Relaxed crystal structures

Ge2Sb2Te5 (P-3m1), relaxed in HSE06+D3:
{"group": "P-3m1", "cell": {"a": 4.172, "c": 17.501}, "sites": [["Ge", "2c", 0, 0, 0.3412], ["Sb", "2d", "1/3", "2/3", 0.112], ["Te", "1a", 0, 0, 0], ["Te", "2d", "1/3", "2/3", 0.4221], ["Te", "2d", "1/3", "2/3", 0.791]]}
